Relaxed structures: P-421c Pd4S(100) on R32 Ni3S2(21-31)

4 cells of Pd4S(100) on 3 of Ni3S2(21-31), with [010] along [01-1-4]; the film is strained by −2.0% and −3.4% in the plane and +3.3% along its normal. The learned potential PET-MAD placed the film on the substrate, for up to three pairs of terminations. DFT then relaxed up to 6 Å on each side of the interface, with the rest of the substrate held and the rest of the film rigid, and the same atoms of each slab alone.

The interface (63 Ni, 80 Pd and 62 S atoms), relaxed in r2SCAN+rVV10:
205
Lattice="4.1383 9.0261 0 -7.9257 9.0261 0 0 0 38.4" pbc="T T F"
S -2.94 7.566 6.503
S 1.081 7.567 6.503
S -2.823 16.593 6.503
Ni -4.96 7.123 7.341
Ni -0.938 7.124 7.341
Ni 3.083 7.124 7.341
Ni -2.941 5.582 7.386
Ni 1.081 5.582 7.386
Ni -2.824 14.608 7.386
Ni 0.144 3.194 7.986
S -0.968 4.946 7.961
Ni -3.76 12.22 7.986
Ni 0.261 12.22 7.986
S -4.873 13.972 7.961
S -0.851 13.972 7.961
Ni -4.901 9.757 8.345
Ni -0.879 9.757 8.345
Ni 3.142 9.757 8.345
Ni -6.942 8.291 8.606
Ni -2.92 8.291 8.606
Ni 1.101 8.291 8.606
S -6.884 10.517 8.714
S -2.862 10.517 8.714
S 1.159 10.517 8.714
Ni -3.987 6.251 9.57
Ni 0.034 6.251 9.57
Ni -3.87 15.277 9.57
S -5.082 8.019 9.732
S -1.061 8.019 9.732
S 2.96 8.019 9.732
Ni -0.92 4.116 10.117
Ni -4.825 13.142 10.117
Ni -0.803 13.142 10.117
Ni 0.075 0.536 10.611
Ni 1.114 2.726 10.553
Ni -3.829 9.562 10.611
Ni 0.192 9.562 10.611
Ni -2.79 11.752 10.553
Ni 1.231 11.752 10.553
S -2.838 4.923 10.741
S 1.184 4.923 10.741
S -2.721 13.949 10.741
S -0.921 2.307 11.498
S -4.825 11.333 11.498
S -0.804 11.333 11.498
Ni -4.921 7.718 11.933
Ni -0.899 7.718 11.933
Ni 3.122 7.718 11.933
Ni 0.078 4.105 12.427
Ni -2.888 6.333 12.39
Ni 1.133 6.333 12.39
S -6.915 8.59 12.406
S -2.894 8.59 12.406
S 1.128 8.59 12.406
Ni -3.826 13.131 12.427
Ni 0.195 13.131 12.427
Ni -2.771 15.359 12.39
S -4.938 5.912 13.298
S -0.898 5.913 13.325
S -4.808 14.946 13.316
Ni -1.005 2.296 13.697
Ni -4.898 11.335 13.711
Ni -0.874 11.323 13.725
S 1.046 3.183 14.213
Ni -3.922 7.699 14.194
Ni 0.114 7.676 14.24
Ni -6.889 9.943 14.157
Ni -2.857 9.94 14.164
Ni 1.154 9.924 14.177
S -2.854 12.212 14.216
S 1.146 12.183 14.22
Ni -3.796 16.733 14.231
S -4.876 9.538 15.061
S -0.86 9.502 15.068
S 3.129 9.517 15.083
Ni -4.978 5.863 15.507
Ni -4.846 14.902 15.522
Ni -0.921 5.828 15.564
Ni -0.012 2.287 15.94
S -2.959 6.695 15.892
Ni -2.938 4.469 16.033
S 1.084 6.703 16.013
Ni -3.866 11.333 15.976
Ni 0.125 11.283 16.009
Ni -2.797 13.525 16.037
S -2.825 15.773 15.99
Ni 1.117 4.467 16.067
S -0.975 3.997 16.967
S -4.804 13.104 17.022
S -0.809 13.098 16.989
Ni -0.908 9.461 17.345
Ni -4.878 9.585 17.354
Ni 3.103 9.581 17.412
S -6.878 10.344 17.524
Ni -2.951 8.103 17.559
S -2.855 10.393 17.665
Ni -3.973 5.894 17.769
Ni -6.892 8.126 17.794
S 1.061 10.338 17.767
Ni -3.864 14.939 17.783
Ni 1.117 8.022 17.87
Ni 0.008 5.631 17.958
S -1.014 7.45 18.329
S -4.896 7.683 18.564
S 3.167 7.758 18.63
Pd -1.891 2.93 19.04
Pd -5.249 12.302 19.263
Pd -0.485 12.979 19.371
Pd 2.126 5.871 19.488
Pd 0.411 1.619 19.659
Pd -2.709 11.289 19.738
Pd -2.073 5.572 19.792
Pd -0.077 10.224 19.864
Pd -2.474 8.433 19.955
Pd -4.927 9.545 20.081
Pd -3.122 14.022 20.121
Pd 0.092 7.391 20.33
Pd 2.367 9.068 20.421
Pd -2.99 17.001 20.444
Pd 0.216 4.239 20.557
Pd -4.671 6.515 20.553
S -3.444 4.519 21.331
S -6.06 11.427 21.322
S -1.081 9.027 21.647
S -4.219 15.44 21.573
Pd -1.508 12.864 22.032
Pd -0.54 1.74 22.159
Pd 1.502 6.116 22.244
Pd 0.905 11.426 22.162
Pd -3.494 8.447 22.349
Pd -3.934 11.127 22.274
Pd -6.105 9.401 22.699
Pd -1.399 4.256 22.84
Pd -1.182 6.951 22.751
Pd -2.173 15.567 22.838
Pd 0.877 8.809 22.863
Pd -4.154 13.661 22.922
Pd 3.511 8.08 23.228
Pd 1.343 3.497 23.294
Pd -3.682 5.784 23.254
Pd -1.497 10.369 23.379
S 2.382 10.073 24.048
S 0.171 5.492 24.076
S -4.815 7.803 24.087
S -2.659 12.286 24.078
Pd -0.405 12.726 24.77
Pd 0.431 1.458 24.863
Pd 2.467 6.029 24.867
Pd -2.497 8.253 24.884
Pd -1.894 2.983 25.292
Pd 0.175 7.496 25.292
Pd -4.823 9.753 25.292
Pd -2.753 14.266 25.292
Pd -1.779 5.661 25.518
Pd -6.776 7.917 25.518
Pd 0.29 10.174 25.518
Pd -4.707 12.43 25.518
Pd 0.541 4.15 25.959
Pd -4.457 6.406 25.959
Pd 2.61 8.663 25.959
Pd -2.387 10.919 25.959
S -3.326 4.436 26.709
S -1.257 8.949 26.709
S -6.255 11.206 26.709
S -4.185 15.719 26.709
Pd -0.572 1.7 27.482
Pd 1.497 6.213 27.482
Pd -3.501 8.47 27.482
Pd -1.431 12.983 27.482
Pd -1.173 7.02 27.956
Pd -6.171 9.277 27.956
Pd 0.896 11.533 27.956
Pd -4.101 13.79 27.956
Pd -1.226 4.315 28.129
Pd 0.843 8.828 28.129
Pd -4.155 11.085 28.129
Pd -2.086 15.598 28.129
Pd 1.411 3.49 28.6
Pd -3.587 5.747 28.6
Pd 3.48 8.003 28.6
Pd -1.518 10.26 28.6
S 0.235 5.601 29.379
S -4.763 7.858 29.379
S 2.304 10.114 29.379
S -2.694 12.371 29.379
Pd 0.34 1.449 30.227
Pd 2.409 5.962 30.227
Pd -2.588 8.219 30.227
Pd -0.519 12.732 30.227
Pd -1.925 3.044 30.606
Pd 0.144 7.557 30.606
Pd -4.854 9.813 30.606
Pd -2.785 14.326 30.606
Pd -1.722 5.679 30.811
Pd -6.72 7.936 30.811
Pd 0.347 10.193 30.811
Pd -4.651 12.449 30.811
Pd 0.56 4.086 31.16
Pd -4.438 6.342 31.16
Pd 2.629 8.599 31.16
Pd -2.368 10.856 31.16
S -3.29 4.462 31.917
S -1.22 8.975 31.917
S -6.218 11.232 31.917
S -4.149 15.745 31.917

The strained slab of P-421c Pd4S(100) alone (80 Pd and 20 S atoms), relaxed in r2SCAN+rVV10:
100
Lattice="4.1383 9.0261 0 -7.9257 9.0261 0 0 0 25.6" pbc="T T F"
Pd 0.264 1.012 6.567
Pd 2.333 5.526 6.566
Pd -2.665 7.782 6.567
Pd -0.593 12.295 6.566
Pd -1.898 2.595 7.292
Pd 0.171 7.108 7.292
Pd -4.826 9.365 7.294
Pd -2.757 13.876 7.291
Pd 0.55 3.746 7.527
Pd -4.448 6.001 7.528
Pd 2.619 8.258 7.527
Pd -2.378 10.516 7.527
Pd -1.703 5.319 7.676
Pd 0.367 9.832 7.676
Pd -4.632 12.089 7.676
Pd -2.561 16.601 7.676
S -3.481 4.051 8.207
S -1.412 8.565 8.207
S -6.41 10.822 8.208
S -4.339 15.333 8.207
Pd -0.56 1.198 9.252
Pd 1.51 5.712 9.251
Pd -3.488 7.968 9.252
Pd -1.419 12.482 9.251
Pd -0.991 6.906 9.868
Pd -5.989 9.162 9.869
Pd 1.078 11.419 9.869
Pd -3.919 13.675 9.868
Pd -0.757 3.922 10.003
Pd 1.312 8.436 10.003
Pd -3.685 10.692 10.002
Pd -1.616 15.205 10.003
Pd -3.179 5.244 10.205
Pd -1.111 9.757 10.205
Pd -6.108 12.014 10.205
Pd -4.039 16.526 10.204
S 0.27 5.492 11.249
S -4.727 7.749 11.249
S 2.339 10.005 11.249
S -2.658 12.261 11.249
Pd 0.398 1.427 11.924
Pd 2.467 5.94 11.924
Pd -2.53 8.196 11.924
Pd -0.461 12.709 11.924
Pd -1.914 2.956 12.396
Pd 0.155 7.469 12.396
Pd -4.842 9.726 12.396
Pd -2.773 14.239 12.396
Pd -1.798 5.634 12.622
Pd -6.796 7.89 12.622
Pd 0.271 10.147 12.622
Pd -4.727 12.403 12.622
Pd 0.521 4.123 13.064
Pd -4.476 6.38 13.064
Pd 2.591 8.636 13.064
Pd -2.407 10.893 13.064
S -3.346 4.41 13.814
S -1.277 8.923 13.814
S -6.274 11.179 13.814
S -4.205 15.692 13.814
Pd -0.592 1.673 14.586
Pd 1.477 6.187 14.586
Pd -3.52 8.443 14.586
Pd -1.451 12.956 14.586
Pd -1.193 6.993 15.061
Pd -6.19 9.25 15.061
Pd 0.877 11.506 15.061
Pd -4.121 13.763 15.061
Pd -1.246 4.288 15.234
Pd 0.823 8.801 15.234
Pd -4.174 11.058 15.234
Pd -2.105 15.571 15.234
Pd 1.391 3.463 15.705
Pd -3.606 5.72 15.705
Pd 3.46 7.976 15.705
Pd -1.537 10.233 15.705
S 0.215 5.574 16.483
S -4.782 7.831 16.483
S 2.284 10.087 16.483
S -2.713 12.344 16.483
Pd 0.321 1.422 17.331
Pd 2.39 5.935 17.331
Pd -2.608 8.192 17.331
Pd -0.539 12.705 17.331
Pd -1.945 3.017 17.711
Pd 0.124 7.53 17.711
Pd -4.873 9.786 17.711
Pd -2.804 14.3 17.711
Pd -1.742 5.653 17.916
Pd -6.739 7.909 17.916
Pd 0.327 10.166 17.916
Pd -4.67 12.422 17.916
Pd 0.54 4.059 18.265
Pd -4.457 6.316 18.265
Pd 2.61 8.572 18.265
Pd -2.388 10.829 18.265
S -3.309 4.435 19.022
S -1.24 8.948 19.022
S -6.237 11.205 19.022
S -4.168 15.718 19.022

The interface (63 Ni, 80 Pd and 62 S atoms), relaxed in r2SCAN+rVV10:
205
Lattice="4.1383 9.0261 0 -7.9257 9.0261 0 0 0 40.32" pbc="T T F"
S -2.94 7.566 7.334
S 1.081 7.567 7.334
S -2.823 16.593 7.334
Ni -2.941 5.582 8.218
Ni 1.081 5.582 8.218
Ni -4.96 7.123 8.173
Ni -0.938 7.124 8.173
Ni 3.083 7.124 8.173
Ni -2.824 14.608 8.218
Ni 0.144 3.194 8.818
S -0.968 4.946 8.792
Ni -3.76 12.22 8.818
Ni 0.261 12.22 8.818
S -4.873 13.972 8.792
S -0.851 13.972 8.792
Ni -4.901 9.757 9.176
Ni -0.879 9.757 9.176
Ni 3.142 9.757 9.176
Ni -6.942 8.291 9.438
Ni -2.92 8.291 9.438
Ni 1.101 8.291 9.438
S -6.884 10.517 9.546
S -2.862 10.517 9.546
S 1.159 10.517 9.546
Ni -3.987 6.251 10.402
Ni 0.034 6.251 10.402
Ni -3.87 15.277 10.402
S -5.082 8.019 10.563
S -1.061 8.019 10.563
S 2.96 8.019 10.563
Ni -0.92 4.116 10.949
Ni -4.825 13.142 10.949
Ni -0.803 13.142 10.949
Ni 0.075 0.536 11.442
Ni 1.114 2.726 11.385
Ni -3.829 9.562 11.442
Ni 0.192 9.562 11.442
Ni -2.79 11.752 11.385
Ni 1.231 11.752 11.385
S -2.838 4.923 11.573
S 1.184 4.923 11.573
S -2.721 13.949 11.573
S -0.921 2.307 12.33
S -4.825 11.333 12.33
S -0.804 11.333 12.33
Ni -4.921 7.718 12.765
Ni -0.899 7.718 12.765
Ni 3.122 7.718 12.765
Ni -2.888 6.333 13.222
Ni 1.133 6.333 13.222
S -6.915 8.59 13.237
S -2.894 8.59 13.237
S 1.128 8.59 13.237
Ni -2.771 15.359 13.222
Ni 0.078 4.105 13.259
Ni -3.826 13.131 13.259
Ni 0.195 13.131 13.259
S -4.927 5.914 14.141
S -0.903 5.928 14.132
S -4.808 14.941 14.12
Ni -0.984 2.29 14.549
Ni -4.883 11.309 14.538
Ni -0.856 11.314 14.562
S 1.043 3.157 15.039
Ni -6.883 9.934 14.99
Ni -2.835 9.917 15.018
Ni 1.162 9.93 15.026
S -2.851 12.174 15.044
S 1.17 12.182 15.048
Ni -3.787 16.721 15.048
Ni -3.909 7.689 15.053
Ni 0.106 7.715 15.066
S -4.891 9.509 15.87
S 3.171 9.519 15.901
S -0.854 9.552 15.997
Ni -0.909 5.88 16.328
Ni -4.83 14.895 16.311
Ni -4.924 5.859 16.353
Ni 0.02 2.287 16.838
Ni -2.867 4.492 16.834
Ni 1.119 4.501 16.814
S -2.904 6.742 16.796
S 1.119 6.758 16.778
Ni -3.87 11.289 16.813
Ni -2.782 13.507 16.848
S -2.835 15.719 16.812
Ni 0.174 11.331 16.873
S -4.802 13.122 17.657
S -0.768 13.138 17.737
S -0.863 4.146 17.757
Ni -5.017 9.497 18.073
Ni 3.115 9.503 18.169
Ni -0.927 9.718 18.414
Ni -3.869 5.845 18.642
Ni 0.111 5.92 18.581
Ni -7.024 8.064 18.574
Ni -2.927 8.159 18.577
Ni 1.101 8.165 18.608
S -6.985 10.329 18.576
S 1.216 10.39 18.579
S -3.082 10.378 18.653
Ni -3.944 14.84 18.666
S -5.035 7.565 19.177
S -0.895 7.659 19.285
S 3.053 7.637 19.433
S -2.906 5.607 20.65
Pd -4.527 9.271 20.577
S -5.569 12.579 20.577
Pd 2.195 5.836 20.653
S -0.742 10.588 20.666
Pd 0.083 1.651 20.788
Pd 1.533 10.905 20.913
Pd -3.411 13.185 20.94
Pd -5.177 6.127 21.005
Pd -0.573 6.312 21.138
S -6.89 8.673 21.641
Pd 2.697 8.399 21.778
Pd -0.72 12.594 21.768
Pd -2.881 7.612 21.927
Pd 0.593 4.017 21.96
Pd -2.585 10.646 22.013
Pd -0.241 8.932 22.207
Pd -2.222 4.332 22.35
Pd -3.312 15.577 22.346
Pd -5.283 11.201 22.367
S -1.004 2.408 22.814
S 0.998 7.094 22.996
S -4.002 9.256 23.234
S -1.955 13.87 23.188
Pd 0.792 11.042 23.742
Pd -4.216 13.346 23.786
Pd -1.247 6.529 23.859
Pd -6.353 8.825 23.878
Pd 3.086 9.626 24.265
Pd 1.067 5.13 24.367
Pd -1.899 11.851 24.418
Pd 0.879 2.44 24.509
Pd -4.06 4.632 24.479
Pd 2.965 6.971 24.536
Pd -3.996 7.295 24.465
Pd -1.993 9.131 24.501
Pd 0.661 8.439 24.947
Pd -1.413 3.885 24.958
Pd -4.341 10.714 25.017
Pd -2.283 15.214 25.036
S -2.523 5.864 25.727
S -0.447 10.422 25.688
S -5.509 12.69 25.715
S -3.455 17.185 25.808
Pd -0.315 6.364 26.505
Pd -5.312 8.62 26.505
Pd 1.754 10.877 26.505
Pd -3.243 13.133 26.505
Pd 0.282 1.101 26.972
Pd 2.351 5.614 26.972
Pd -2.647 7.87 26.972
Pd -0.578 12.383 26.972
Pd 0.397 3.778 27.197
Pd -4.601 6.035 27.197
Pd 2.466 8.291 27.197
Pd -2.531 10.548 27.197
Pd -2.281 4.524 27.639
Pd -0.212 9.037 27.639
Pd -5.209 11.293 27.639
Pd -3.14 15.806 27.639
S -1.197 2.57 28.332
S 0.872 7.083 28.332
S -4.125 9.339 28.332
S -2.056 13.852 28.332
Pd -2.152 6.567 29.412
Pd -7.149 8.824 29.412
Pd -0.083 11.08 29.412
Pd -5.08 13.337 29.412
Pd 0.258 5.282 29.534
Pd -4.739 7.538 29.534
Pd 2.327 9.795 29.534
Pd -2.67 12.052 29.534
Pd 0.651 2.514 29.715
Pd 2.721 7.027 29.715
Pd -2.277 9.284 29.715
Pd -0.208 13.797 29.715
Pd -1.901 3.615 30.313
Pd 0.168 8.128 30.313
Pd -4.829 10.385 30.313
Pd -2.76 14.898 30.313
S -2.853 5.598 31.405
S -0.784 10.111 31.405
S -5.781 12.368 31.405
S -3.712 16.881 31.405
Pd -0.124 1.017 31.929
Pd 1.946 5.53 31.929
Pd -3.052 7.786 31.929
Pd -0.983 12.299 31.929
Pd -0.718 6.124 32.03
Pd -5.715 8.381 32.03
Pd 1.352 10.637 32.03
Pd -3.646 12.894 32.03
Pd 0.012 3.572 32.304
Pd -4.985 5.829 32.304
Pd 2.081 8.085 32.304
Pd -2.916 10.342 32.304
Pd -2.58 4.086 33.002
Pd -0.511 8.599 33.002
Pd -5.509 10.855 33.002
Pd -3.44 15.368 33.002

The strained slab of P-421c Pd4S(100) alone (80 Pd and 20 S atoms), relaxed in r2SCAN+rVV10:
100
Lattice="4.1383 9.0261 0 -7.9257 9.0261 0 0 0 25.6" pbc="T T F"
S -2.534 5.898 6.602
S -0.465 10.411 6.603
S -5.462 12.668 6.602
S -3.393 17.181 6.602
Pd -0.349 6.302 7.307
Pd -5.346 8.558 7.306
Pd 1.72 10.815 7.307
Pd -3.277 13.072 7.307
Pd 0.307 1.125 7.72
Pd 2.376 5.638 7.721
Pd -2.622 7.895 7.721
Pd -0.552 12.408 7.721
Pd 0.51 3.783 7.938
Pd -4.487 6.039 7.938
Pd 2.579 8.296 7.938
Pd -2.418 10.552 7.938
Pd -2.224 4.447 8.346
Pd -0.155 8.96 8.346
Pd -5.153 11.217 8.346
Pd -3.083 15.73 8.346
S -1.065 2.536 9.078
S 1.004 7.049 9.078
S -3.994 9.306 9.078
S -1.924 13.819 9.078
Pd -1.31 6.577 9.91
Pd -6.307 8.833 9.91
Pd 0.759 11.09 9.91
Pd -4.238 13.346 9.91
Pd 1.014 5.11 10.367
Pd -3.983 7.367 10.367
Pd 3.084 9.623 10.367
Pd -1.914 11.88 10.367
Pd 0.939 2.411 10.559
Pd -4.058 4.667 10.558
Pd 3.008 6.924 10.559
Pd -1.989 9.18 10.559
Pd -1.386 3.899 11.023
Pd 0.683 8.412 11.023
Pd -4.314 10.669 11.023
Pd -2.245 15.182 11.023
S -2.535 5.891 11.774
S -0.466 10.404 11.774
S -5.464 12.661 11.774
S -3.395 17.174 11.774
Pd -0.286 6.343 12.534
Pd -5.283 8.599 12.534
Pd 1.784 10.856 12.534
Pd -3.214 13.112 12.534
Pd 0.311 1.08 13.001
Pd 2.38 5.593 13.001
Pd -2.617 7.849 13.001
Pd -0.548 12.362 13.001
Pd 0.426 3.757 13.226
Pd -4.571 6.014 13.226
Pd 2.495 8.27 13.226
Pd -2.502 10.527 13.226
Pd -2.251 4.503 13.668
Pd -0.182 9.016 13.668
Pd -5.18 11.273 13.668
Pd -3.111 15.786 13.668
S -1.168 2.549 14.361
S 0.901 7.062 14.361
S -4.096 9.319 14.361
S -2.027 13.832 14.361
Pd -2.123 6.547 15.441
Pd -7.12 8.803 15.441
Pd -0.054 11.06 15.441
Pd -5.051 13.316 15.441
Pd 0.287 5.261 15.563
Pd -4.71 7.518 15.563
Pd 2.357 9.774 15.563
Pd -2.641 12.031 15.563
Pd 0.681 2.493 15.744
Pd 2.75 7.007 15.744
Pd -2.248 9.263 15.744
Pd -0.178 13.776 15.744
Pd -1.871 3.595 16.342
Pd 0.198 8.108 16.342
Pd -4.8 10.364 16.342
Pd -2.731 14.877 16.342
S -2.824 5.577 17.434
S -0.754 10.09 17.434
S -5.752 12.347 17.434
S -3.683 16.86 17.434
Pd -0.094 0.996 17.958
Pd 1.975 5.509 17.958
Pd -3.023 7.765 17.958
Pd -0.953 12.278 17.958
Pd -0.688 6.103 18.059
Pd -5.686 8.36 18.059
Pd 1.381 10.616 18.059
Pd -3.617 12.873 18.059
Pd 0.041 3.552 18.334
Pd -4.956 5.808 18.334
Pd 2.111 8.065 18.334
Pd -2.887 10.321 18.334
Pd -2.551 4.065 19.031
Pd -0.482 8.578 19.031
Pd -5.479 10.834 19.031
Pd -3.41 15.348 19.031
